Relaxed structures from a DFT study of these cases:
- an O vacancy with added Cl near the interface of amorphous Al2O3 on amorphous In3GaZn2O8
- an O vacancy near the interface of amorphous Al2O3 on amorphous In3GaZn2O8

They can include metastable forms and reference structures, such as a clean host or a free molecule. Learned potentials proposed many of the starting structures, and made any amorphous part.

A periodic cell (Al52ClGa10In30O157Zn20, charge +1), relaxed in r2SCAN:
270
Lattice="11 0 0 0 11 0 0 0 26.1985" pbc="T T T"
O 0.336 10.072 0.213
O 7.543 9.475 0.253
In 8.237 3.521 0.405
In 2.552 3.765 0.632
O 5.544 7.156 0.605
Zn 6.938 0.236 0.826
Zn 3.592 0.357 0.775
O 9.222 5.192 1.004
Ga 5.73 5.272 1.046
In 3.478 7.466 1.106
In 9.4 9.121 1.087
O 5.978 3.199 1.161
O 1.33 7.739 1.165
O 3.853 5.228 1.417
In 0.087 6.045 1.415
Zn 0.048 2.459 1.625
O 9.184 2.254 1.725
O 3.272 9.69 1.737
O 3.292 2.062 1.902
Zn 1.339 9.724 1.957
O 1.034 4.018 2.269
O 5.848 0.124 2.444
O 9.441 7.503 2.414
O 0.861 0.818 2.554
O 8.844 10.541 2.572
Zn 8.451 5.746 2.706
In 5.324 2.135 2.806
O 6.52 5.645 2.757
O 3.965 7.281 3.169
Zn 4.125 5.205 3.414
Ga 10.322 0.133 3.49
Ga 2.336 1.569 3.455
Zn 8.868 2.76 3.542
O 0.574 6.55 3.628
O 0.228 9.468 3.617
In 4.302 9.499 3.554
O 7.158 1.996 3.948
O 9.435 4.539 4.017
Ga 10.187 7.762 4.123
O 4.697 3.543 4.22
O 6.154 8.956 4.232
In 7.267 10.729 4.155
O 3.57 0.424 4.262
In 0.643 4.478 4.317
Zn 2.328 7.156 4.279
O 10.038 1.524 4.614
In 6.402 6.915 4.562
O 2.659 5.325 4.828
O 1.763 2.613 4.861
O 8.53 7.162 5.02
O 2.966 8.762 5.196
Zn 1.187 9.514 5.338
In 6.322 2.909 5.638
O 8.824 10.194 5.591
O 6.837 5.026 5.684
O 10.837 8.147 5.903
Zn 4.306 0.547 6.041
O 6.348 0.534 6.002
In 3.158 3.889 6.147
In 8.95 5.045 6.056
O 0.095 4.873 6.316
O 5.187 6.993 6.3
In 9.128 1.076 6.475
Zn 1.16 1.611 6.47
O 4.529 2.406 6.638
O 8.143 2.999 6.765
In 8.851 8.449 6.845
O 1.251 10.688 6.815
Zn 0.393 6.609 7.045
In 3.899 8.328 7.102
Zn 5.857 5.51 7.317
O 10.627 1.91 7.541
O 4.287 10.369 7.63
O 2.109 2.863 7.689
O 9.359 6.484 7.657
O 1.805 7.817 7.818
O 7.171 8.816 8.043
In 6.41 10.828 8.023
O 4.178 4.746 8.089
Ga 0.926 9.516 8.158
O 8.324 0.629 8.409
In 3.958 2.61 8.712
O 10.168 9.246 8.76
In 7.785 2.819 8.872
O 6.841 4.855 8.924
O 5.918 1.79 8.958
In 0.375 3.025 9.063
Zn 8.655 5.635 9.24
O 4.358 8.108 9.256
O 9.475 3.898 9.71
Zn 2.367 7.592 9.739
O 1.805 9.706 9.789
In 3.927 10.196 9.861
O 3.196 1.167 10.049
In 4.878 5.197 10.04
In 6.56 8.235 9.957
In 9.236 0.126 10.183
O 6.036 10.283 10.229
O 1.917 3.738 10.293
Ga 10.136 8.131 10.279
O 10.815 1.401 10.415
O 0.539 6.992 10.432
O 8.513 7.237 10.413
Zn 1.411 0.41 10.665
O 4.604 3.298 10.823
O 7.956 1.738 10.919
Zn 5.965 1.741 10.958
O 3.214 6.306 11.009
O 6.026 6.511 11.153
Ga 2.951 2.654 11.527
In 1.366 5.405 11.513
O 9.847 9.548 11.519
In 9.302 2.966 11.905
O 3.678 9.525 11.98
Zn 7.889 6.385 12.117
In 4.48 7.503 12.236
O 2.02 1.214 12.335
O 0.053 3.897 12.264
O 7.941 4.525 12.568
O 6.244 8.63 12.576
O 5.225 1.237 12.674
Zn 5.491 10.375 12.675
O 2.681 3.912 12.957
O 9.965 1.349 13.333
Ga 9.89 8.962 13.299
O 8.644 7.58 13.495
Ga 0.769 1.23 13.646
Al 1.004 3.998 13.713
O 0.587 8.328 13.676
In 2.45 9.389 13.651
O 1.092 5.712 13.789
O 3.48 7.504 13.989
O 5.574 3.86 14.134
Ga 5.816 1.992 14.21
Al 7.347 4.202 14.198
Zn 3.816 4.523 14.344
O 7.611 2.417 14.47
In 7.056 8.532 14.505
O 1.272 10.799 14.625
O 6.306 10.463 14.66
O 1.069 2.661 14.774
O 9.352 9.895 14.848
Al 0.729 6.997 14.863
Cl 9.691 4.405 14.954
In 9.094 1.107 15.251
O 7.249 5.634 15.358
O 3.081 9.333 15.725
O 10.253 7.244 15.829
Al 3.632 7.594 15.843
O 5.212 1.548 15.944
O 4.047 5.739 15.898
O 5.64 7.655 15.921
O 1.906 6.816 16.146
Al 8.754 6.326 16.191
Al 6.114 0.042 16.299
O 2.999 3.513 16.306
Al 9.823 8.934 16.29
Al 1.846 10.461 16.316
Al 5.745 5.809 16.407
Al 1.235 2.581 16.57
O 8.155 8.152 16.621
O 10.399 2.026 16.73
Al 2.359 5.166 16.733
O 7.812 0.328 16.802
O 2.089 1.087 16.905
Al 4.509 2.837 16.987
O 0.292 9.695 16.972
O 0.67 4.279 17.084
O 5.723 4.139 17.222
Al 9.805 3.602 17.384
O 5.505 9.795 17.384
Al 6.525 8.225 17.487
O 8.858 5.177 17.555
O 8.049 2.853 17.795
O 3.85 7.709 17.855
O 6.591 6.38 17.96
Al 7.255 4.401 18.122
O 2.594 10.203 18.232
Al 7.907 1.203 18.351
Al 4.095 9.362 18.355
O 4.191 2.005 18.483
O 2.554 5.294 18.475
Al 2.53 1.091 18.748
Al 0.83 9.597 18.709
O 1.425 2.552 18.8
Al 2.713 6.949 18.982
Al 1.103 4.359 19.101
O 6.452 0.59 19.162
O 10.181 3.484 19.187
O 1.32 7.973 19.176
O 6.832 8.534 19.228
O 10.144 9.08 19.298
O 9.317 0.864 19.367
Al 10.868 1.841 19.53
O 0.025 5.742 19.455
O 0.791 0.203 19.558
Al 7.195 6.796 19.703
O 7.476 4.724 19.87
Al 10.649 7.423 19.928
Al 5.058 1.529 19.992
Al 9.418 5.027 19.965
O 8.904 6.799 20.036
O 4.526 9.342 20.14
Al 6.364 9.981 20.299
Al 9.458 10.343 20.281
O 3.332 0.858 20.428
O 3.42 6.782 20.578
O 1.822 4.309 20.907
O 5.911 6.386 20.868
O 5.895 2.824 20.977
O 7.95 10.211 21.081
O 0.417 1.905 21.27
Al 6.107 4.629 21.327
Al 4.816 7.756 21.328
O 5.552 0.351 21.395
Al 0.936 0.194 21.475
O 2.04 9.811 21.543
Al 3.769 10.448 21.508
O 9.811 4.638 21.648
O 0.124 7.424 21.64
Al 2.922 5.492 21.663
O 10.391 10.412 21.75
O 6.163 8.775 21.969
Al 1.345 3.093 22.096
O 4.344 4.568 22.21
Al 6.487 1.666 22.314
Al 1.671 8.157 22.403
Al 0.089 5.757 22.547
O 3.607 8.312 22.586
O 8.147 2.276 22.692
Al 7.534 9.573 22.675
O 7.157 4.847 22.829
O 1.873 6.311 22.819
O 2.739 2.409 23.005
Al 8.781 4.064 22.971
O 0.622 4.05 23.339
O 3.955 10.913 23.311
O 0.992 0.419 23.435
Al 10.427 10.006 23.449
Al 4.12 3.389 23.516
O 8.957 8.902 23.494
O 7.005 0.083 23.577
O 5.562 2.373 23.695
O 9.817 5.886 23.805
Al 2.623 0.861 23.887
O 0.717 8.806 23.872
O 4.979 6.45 24.038
Al 6.519 5.761 24.23
Al 4.114 7.915 24.216
Al 8.516 1.498 24.274
Al 9.222 7.377 24.44
Al 5.386 10.805 24.367
O 9.81 0.326 24.585
O 9.309 3.353 24.601
O 7.522 7.108 24.848
O 5.359 9.098 24.823
Al 0.032 3.873 24.967
O 3.984 3.392 25.297
Al 0.503 0.62 25.379
O 2.789 8.047 25.351
O 2.319 0.632 25.565
Al 5.661 2.588 25.601
O 6.553 4.599 25.569
Al 0.994 8.409 25.633
O 7.435 1.782 25.668
O 5.164 0.765 25.847
O 10.238 7.769 25.824
Al 6.523 8.211 25.831
O 0.43 2.351 25.865
O 0.993 4.973 25.963

A periodic cell (Al52ClGa10In30O157Zn20, charge +1), relaxed in HSE06:
270
Lattice="11 0 0 0 11 0 0 0 26.1985" pbc="T T T"
O 0.316 10.05 0.205
O 7.527 9.452 0.259
In 8.255 3.502 0.381
In 2.573 3.775 0.64
O 5.545 7.164 0.619
Zn 6.898 0.21 0.802
Zn 3.571 0.355 0.756
O 9.225 5.162 1.027
Ga 5.745 5.284 1.048
In 3.477 7.464 1.09
O 1.323 7.704 1.14
In 9.377 9.089 1.084
O 5.982 3.19 1.158
O 3.871 5.225 1.42
In 0.086 6.015 1.388
Zn 0.064 2.437 1.595
O 9.194 2.257 1.719
O 3.27 9.688 1.74
O 3.31 2.052 1.906
Zn 1.332 9.697 1.936
O 1.043 4.005 2.259
O 9.46 7.486 2.415
O 5.868 0.126 2.461
O 0.873 0.806 2.56
O 8.866 10.496 2.593
Zn 8.461 5.724 2.72
In 5.352 2.131 2.799
O 6.517 5.665 2.779
O 3.955 7.289 3.143
Ga 2.362 1.537 3.445
Zn 4.164 5.2 3.412
Ga 10.343 0.108 3.487
Zn 8.896 2.723 3.543
In 4.306 9.482 3.543
O 0.597 6.53 3.619
O 0.258 9.452 3.623
O 7.17 1.983 3.959
O 9.452 4.511 4.031
Ga 10.219 7.746 4.111
O 4.729 3.521 4.224
O 6.153 8.963 4.24
In 7.291 10.715 4.16
O 3.586 0.4 4.28
In 0.666 4.474 4.301
Zn 2.355 7.127 4.277
O 10.029 1.471 4.628
In 6.449 6.933 4.59
O 1.784 2.597 4.837
O 2.695 5.295 4.834
O 8.558 7.157 5.022
O 2.998 8.735 5.203
Zn 1.221 9.489 5.347
In 6.368 2.912 5.637
O 8.824 10.177 5.627
O 6.876 5.018 5.699
O 10.861 8.129 5.893
Zn 4.387 0.542 6.037
O 6.431 0.544 6.04
In 3.187 3.818 6.102
In 8.986 5.028 6.054
O 0.124 4.873 6.293
O 5.243 7.005 6.325
Zn 1.18 1.582 6.436
In 9.11 1.052 6.498
O 4.592 2.405 6.649
O 8.155 2.989 6.808
In 8.898 8.432 6.848
O 1.27 10.671 6.818
Zn 0.426 6.606 7.032
In 3.942 8.34 7.095
Zn 5.883 5.487 7.319
O 10.634 1.937 7.461
O 9.385 6.459 7.646
O 4.358 10.366 7.628
O 2.16 2.82 7.672
O 1.852 7.822 7.809
O 7.228 8.829 8.032
O 4.231 4.72 8.126
In 6.477 10.844 8.053
Ga 0.962 9.511 8.168
O 8.389 0.637 8.504
In 4.003 2.602 8.714
O 10.226 9.21 8.767
In 7.829 2.823 8.914
O 6.899 4.852 8.949
O 5.964 1.803 9.009
In 0.382 2.947 9.01
Zn 8.706 5.644 9.251
O 4.396 8.14 9.261
Zn 2.414 7.629 9.726
O 9.551 3.903 9.762
O 1.872 9.725 9.78
In 6.604 8.248 9.911
In 3.988 10.208 9.853
In 4.958 5.198 10.043
O 3.278 1.165 10.079
O 6.081 10.27 10.212
In 9.24 0.185 10.336
O 1.877 3.635 10.273
Ga 10.181 8.153 10.301
O 10.879 1.371 10.394
O 0.597 7.021 10.447
O 8.561 7.255 10.422
Zn 1.496 0.422 10.687
O 4.612 3.332 10.838
Zn 6.003 1.762 11.011
O 8.012 1.832 10.986
O 3.258 6.303 10.966
O 6.056 6.573 11.12
In 1.42 5.336 11.32
Ga 2.992 2.687 11.557
O 9.919 9.532 11.596
In 9.358 3.128 11.963
O 3.61 9.511 12.046
Zn 7.893 6.436 12.125
In 4.502 7.555 12.181
O 2.003 1.32 12.346
O 0.022 4.308 12.462
O 7.918 4.578 12.582
O 6.185 8.679 12.641
O 5.182 1.302 12.705
O 2.645 4.109 12.873
Zn 5.378 10.419 12.863
O 9.951 1.462 13.319
Ga 9.914 8.87 13.378
O 8.592 7.586 13.54
Ga 0.753 1.194 13.659
In 2.356 9.16 13.652
Al 1.101 4.029 13.82
O 0.558 8.01 13.76
O 3.506 7.249 13.957
O 5.489 4.043 14.104
Zn 3.813 5.087 14.121
Ga 5.68 2.178 14.219
Al 7.301 4.28 14.215
O 7.503 2.493 14.475
In 7.018 8.537 14.55
O 1.2 10.664 14.518
O 6.264 10.453 14.694
O 1.066 2.604 14.761
O 1.411 5.366 14.845
O 9.366 9.89 14.856
Cl 9.609 4.444 14.993
In 9.015 1.187 15.226
Al 0.714 6.933 15.198
O 7.191 5.667 15.413
O 3.101 9.33 15.617
O 5.146 1.605 15.923
O 5.587 7.662 15.934
O 3.978 5.764 15.994
O 10.177 7.24 15.992
Al 3.641 7.616 15.96
Al 6.057 0.098 16.295
Al 8.656 6.34 16.301
Al 9.753 8.963 16.346
Al 1.816 10.421 16.251
O 2.887 3.482 16.413
O 1.925 7.082 16.442
Al 5.681 5.797 16.459
Al 1.204 2.579 16.591
Al 2.24 5.175 16.607
O 8.071 8.198 16.635
O 10.328 2.024 16.691
O 7.763 0.368 16.774
O 2.01 1.035 16.862
O 0.274 9.682 16.947
Al 4.415 2.867 17.004
O 0.546 4.247 17.156
O 5.671 4.136 17.26
Al 9.769 3.587 17.413
O 5.464 9.844 17.387
Al 6.432 8.24 17.508
O 8.803 5.157 17.621
O 8.004 2.841 17.821
O 3.934 7.749 17.913
O 6.567 6.393 17.968
Al 7.206 4.372 18.155
O 2.573 10.179 18.189
Al 7.884 1.19 18.352
O 2.483 5.296 18.397
Al 4.091 9.404 18.406
O 4.159 1.95 18.465
Al 2.489 1.06 18.715
Al 0.81 9.577 18.68
O 1.377 2.511 18.771
Al 2.675 6.942 18.895
Al 1.072 4.351 19.049
O 6.438 0.584 19.181
O 10.127 3.449 19.22
O 1.3 7.977 19.2
O 6.774 8.536 19.241
O 9.303 0.831 19.346
O 10.109 9.06 19.251
Al 10.844 1.822 19.535
O 10.993 5.724 19.469
O 0.774 0.168 19.55
Al 7.162 6.797 19.708
O 7.422 4.726 19.891
Al 10.627 7.41 19.918
Al 5.026 1.521 19.985
Al 9.383 5.019 19.952
O 8.873 6.795 20.019
O 4.501 9.368 20.168
Al 6.345 9.986 20.321
Al 9.447 10.315 20.263
O 3.302 0.843 20.413
O 3.401 6.77 20.513
O 1.821 4.273 20.863
O 5.891 6.397 20.889
O 5.848 2.831 20.972
O 7.942 10.195 21.078
O 0.417 1.876 21.263
Al 6.077 4.637 21.335
Al 4.777 7.759 21.296
O 5.53 0.368 21.404
Al 0.927 0.167 21.456
Al 3.751 10.464 21.51
O 9.766 4.642 21.643
Al 2.896 5.485 21.6
O 0.079 7.428 21.635
O 2.04 9.8 21.561
O 10.384 10.382 21.728
O 6.127 8.793 21.965
Al 1.34 3.083 22.067
O 4.313 4.579 22.213
Al 6.454 1.691 22.302
Al 1.646 8.132 22.382
Al 0.052 5.747 22.517
O 3.582 8.252 22.58
O 8.116 2.275 22.689
Al 7.515 9.566 22.669
O 7.128 4.836 22.841
O 1.836 6.286 22.759
O 2.721 2.405 23.009
Al 8.758 4.061 22.972
O 0.597 4.032 23.304
O 3.935 10.903 23.308
O 0.971 0.395 23.431
Al 10.413 9.982 23.427
Al 4.098 3.395 23.516
O 8.936 8.89 23.48
O 6.998 0.076 23.579
O 5.538 2.373 23.696
O 9.801 5.879 23.795
Al 2.599 0.85 23.876
O 0.696 8.78 23.863
O 4.965 6.433 24.105
Al 6.508 5.752 24.243
Al 4.1 7.899 24.209
Al 8.478 1.462 24.251
Al 5.373 10.8 24.349
Al 9.213 7.37 24.424
O 9.786 0.302 24.557
O 9.298 3.347 24.591
O 7.514 7.105 24.839
O 5.345 9.093 24.809
Al 0.033 3.831 24.937
Al 0.48 0.589 25.349
O 3.98 3.386 25.302
O 2.78 8.043 25.349
O 2.298 0.612 25.551
Al 5.655 2.581 25.6
O 6.568 4.605 25.593
Al 0.976 8.395 25.621
O 7.424 1.776 25.657
O 5.158 0.751 25.838
O 0.398 2.31 25.838
O 10.218 7.759 25.816
Al 6.507 8.201 25.811
O 0.991 4.916 25.955

A periodic cell (Al52Ga10In30O158Zn20), relaxed in r2SCAN:
270
Lattice="11 0 0 0 11 0 0 0 26.1985" pbc="T T T"
O 0.334 10.124 0.194
In 8.296 3.497 0.295
O 7.51 9.446 0.26
In 2.522 3.78 0.595
O 5.568 7.122 0.626
Zn 6.854 0.2 0.811
Zn 3.526 0.391 0.751
O 9.232 5.182 0.988
Ga 5.731 5.232 1.053
In 3.485 7.46 1.089
In 9.376 9.137 1.109
O 5.937 3.179 1.16
O 1.331 7.773 1.17
O 3.846 5.221 1.42
In 0.088 6.07 1.401
Zn 0.032 2.492 1.563
O 9.165 2.267 1.71
O 3.271 9.72 1.723
O 3.29 2.076 1.906
Zn 1.33 9.742 1.937
O 1.023 4.034 2.254
O 9.43 7.502 2.441
O 5.851 0.114 2.476
O 0.856 0.849 2.546
O 8.852 10.539 2.603
Zn 8.457 5.715 2.685
In 5.319 2.134 2.824
O 6.521 5.625 2.78
O 3.965 7.302 3.149
Ga 2.343 1.569 3.448
Zn 4.144 5.216 3.408
Ga 10.343 0.149 3.489
Zn 8.867 2.76 3.526
In 4.325 9.512 3.529
O 0.593 6.562 3.628
O 0.248 9.485 3.628
O 7.157 1.995 3.961
O 9.447 4.535 4.024
Ga 10.2 7.764 4.14
O 4.712 3.557 4.248
O 6.168 8.957 4.247
In 7.294 10.724 4.182
O 3.594 0.442 4.274
In 0.663 4.488 4.305
Zn 2.349 7.169 4.279
O 10.011 1.516 4.624
In 6.45 6.917 4.578
O 2.683 5.335 4.833
O 1.78 2.619 4.855
O 8.561 7.166 5.069
O 3.014 8.767 5.204
Zn 1.227 9.51 5.339
O 8.837 10.172 5.644
In 6.365 2.907 5.666
O 6.877 5.017 5.706
O 10.882 8.144 5.911
O 6.415 0.537 6.047
Zn 4.362 0.53 6.054
In 3.207 3.869 6.119
In 8.99 5.042 6.072
O 0.136 4.876 6.313
O 5.25 7 6.328
In 9.137 1.058 6.508
Zn 1.216 1.598 6.459
O 4.57 2.393 6.652
O 8.178 2.997 6.814
O 1.309 10.684 6.821
In 8.902 8.443 6.91
Zn 0.449 6.611 7.046
In 3.961 8.339 7.119
Zn 5.912 5.511 7.341
O 10.668 1.919 7.494
O 2.16 2.864 7.689
O 9.417 6.465 7.681
O 4.354 10.37 7.651
O 1.879 7.816 7.823
O 4.24 4.74 8.117
O 7.24 8.813 8.149
In 6.482 10.826 8.074
Ga 0.984 9.509 8.165
O 8.406 0.628 8.496
In 4.013 2.611 8.728
O 10.238 9.196 8.747
In 7.851 2.828 8.931
O 5.979 1.807 8.979
In 0.406 2.995 9.026
O 6.916 4.859 8.953
Zn 8.716 5.654 9.279
O 4.429 8.127 9.301
O 9.572 3.925 9.779
Zn 2.451 7.623 9.756
O 1.861 9.722 9.795
In 3.992 10.192 9.903
O 3.274 1.163 10.076
In 4.97 5.203 10.058
In 6.643 8.285 10.106
In 9.262 0.183 10.335
O 1.915 3.63 10.329
Ga 10.202 8.133 10.292
O 6.095 10.348 10.261
O 10.886 1.419 10.422
O 0.624 7.003 10.423
O 8.586 7.232 10.473
Zn 1.486 0.433 10.674
O 4.649 3.312 10.839
Zn 6.021 1.671 10.98
O 8.017 1.829 10.969
O 3.277 6.294 11.007
O 6.097 6.487 11.214
In 1.442 5.342 11.375
Ga 3.051 2.644 11.585
O 9.961 9.539 11.555
In 9.405 3.066 11.994
O 3.679 9.494 12.018
Zn 7.95 6.326 12.184
In 4.54 7.479 12.293
O 2.059 1.258 12.358
O 0.037 4.311 12.511
O 6.267 8.663 12.572
O 5.186 1.279 12.68
O 8.111 4.533 12.763
Zn 5.415 10.386 12.842
O 2.707 4.023 12.959
O 9.986 1.366 13.243
Ga 9.943 8.882 13.334
O 8.649 7.578 13.491
Ga 0.771 1.177 13.633
In 2.389 9.234 13.636
O 0.578 8.039 13.716
Al 1.118 4.011 13.843
O 3.442 7.392 13.993
Ga 5.826 2.088 14.189
O 5.698 3.939 14.209
Zn 3.932 4.643 14.323
O 7.642 2.33 14.411
Al 7.614 4.165 14.444
O 1.176 10.664 14.53
In 7.092 8.492 14.573
O 6.261 10.418 14.658
O 0.973 2.589 14.766
O 1.31 5.373 14.835
O 9.406 9.883 14.816
In 9.101 1.077 15.226
Al 0.704 6.972 15.152
O 7.227 5.753 15.392
O 9.21 4.263 15.465
O 3.113 9.383 15.645
O 5.183 1.59 15.898
O 3.992 5.779 15.923
O 10.117 7.175 15.929
Al 3.638 7.644 15.907
O 5.578 7.699 15.931
Al 8.877 5.896 16.129
Al 6.063 0.067 16.267
O 2.921 3.506 16.281
Al 9.705 8.924 16.332
Al 1.801 10.417 16.256
Al 5.715 5.865 16.432
O 1.91 7.099 16.407
Al 1.17 2.564 16.589
Al 2.207 5.198 16.552
O 8.015 8.486 16.632
O 10.339 1.952 16.736
O 7.749 0.377 16.768
O 2.033 1.044 16.824
Al 4.445 2.876 16.943
O 0.248 9.648 16.93
O 0.526 4.248 17.092
Al 9.684 3.587 17.224
O 5.666 4.178 17.23
O 5.439 9.869 17.402
Al 6.473 8.294 17.5
O 7.953 2.855 17.802
O 8.809 5.194 17.763
O 3.894 7.749 17.886
O 6.534 6.437 17.987
Al 7.18 4.399 18.167
O 2.542 10.186 18.193
Al 7.856 1.203 18.329
O 2.449 5.288 18.343
O 4.145 1.983 18.419
Al 4.062 9.396 18.383
Al 2.484 1.067 18.673
O 1.372 2.512 18.705
Al 0.774 9.574 18.669
Al 2.642 6.937 18.853
Al 1.014 4.348 18.991
O 6.421 0.6 19.199
O 10.127 3.461 19.157
O 1.274 7.979 19.193
O 6.774 8.576 19.258
O 10.083 9.07 19.268
O 9.259 0.844 19.353
O 0.739 0.177 19.521
Al 10.81 1.833 19.464
O 10.989 5.738 19.486
Al 7.148 6.834 19.695
Al 4.995 1.536 19.938
O 7.38 4.715 19.908
Al 9.357 5.023 19.884
Al 10.595 7.421 19.926
O 8.849 6.806 20.054
O 4.478 9.375 20.163
Al 6.327 10.006 20.321
Al 9.407 10.329 20.266
O 3.289 0.855 20.377
O 3.389 6.772 20.468
O 1.822 4.258 20.805
O 5.797 2.845 20.936
O 5.877 6.422 20.885
O 7.915 10.207 21.112
O 0.391 1.891 21.218
Al 6.046 4.662 21.294
Al 4.748 7.771 21.268
Al 0.893 0.184 21.415
O 5.49 0.372 21.416
Al 2.882 5.479 21.54
Al 3.726 10.48 21.498
O 0.056 7.449 21.643
O 2.017 9.823 21.557
O 9.699 4.671 21.651
O 10.362 10.394 21.729
Al 1.341 3.081 22.02
O 6.095 8.787 21.984
Al 6.369 1.721 22.247
O 4.298 4.591 22.182
Al 1.636 8.135 22.375
Al 0.062 5.748 22.492
O 3.564 8.245 22.573
O 8.066 2.154 22.66
O 1.848 6.29 22.709
Al 7.512 9.503 22.674
O 7.101 4.78 22.81
Al 8.673 3.889 22.859
O 2.729 2.392 22.953
O 0.626 4.044 23.253
O 3.899 10.885 23.327
O 0.936 0.419 23.44
Al 10.428 9.991 23.429
Al 4.075 3.412 23.492
O 8.956 8.865 23.484
O 6.986 10.985 23.646
O 5.519 2.376 23.677
Al 2.573 0.872 23.87
O 0.71 8.794 23.87
O 10.071 5.934 23.953
O 4.979 6.4 24.106
Al 8.313 1.245 24.214
Al 6.525 5.71 24.226
Al 4.09 7.857 24.195
Al 5.33 10.745 24.37
O 9.24 3.478 24.517
Al 9.27 7.368 24.461
O 9.747 0.286 24.563
O 7.551 7.06 24.826
O 5.331 9.043 24.825
Al 10.942 4.076 24.86
Al 0.43 0.703 25.339
O 3.96 3.402 25.277
O 2.778 8.032 25.346
O 2.26 0.759 25.56
O 7.398 1.754 25.649
Al 5.633 2.592 25.594
O 6.551 4.555 25.571
Al 0.985 8.44 25.634
O 5.127 0.744 25.834
O 0.307 2.449 25.794
Al 6.523 8.159 25.809
O 1.008 5.024 25.943
O 10.221 7.82 25.874
